Relaxed crystal structures

Sc4SbS2 (C2/m), relaxed in r2SCAN:
{"group": "C2/m", "cell": {"a": 12.955, "b": 3.779, "c": 6.342, "beta": 98.39}, "sites": [["Sc", "4i", 0.1371, 0, 0.3934], ["Sc", "4i", 0.6407, 0, 0.8706], ["Sb", "2a", 0, 0, 0], ["S", "4i", 0.2566, 0, 0.7528]]}

MgSc2S3 (C2/m), relaxed in r2SCAN:
{"group": "C2/m", "cell": {"a": 6.352, "b": 11.01, "c": 6.429, "beta": 109.36}, "sites": [["Mg", "4g", 0, 0.1672, 0], ["Sc", "2b", 0, 0.5, 0], ["Sc", "2c", 0, 0, 0.5], ["Sc", "4h", 0, 0.6674, 0.5], ["S", "4i", 0.2436, 0, 0.2463], ["S", "8j", 0.2508, 0.3308, 0.2436]]}
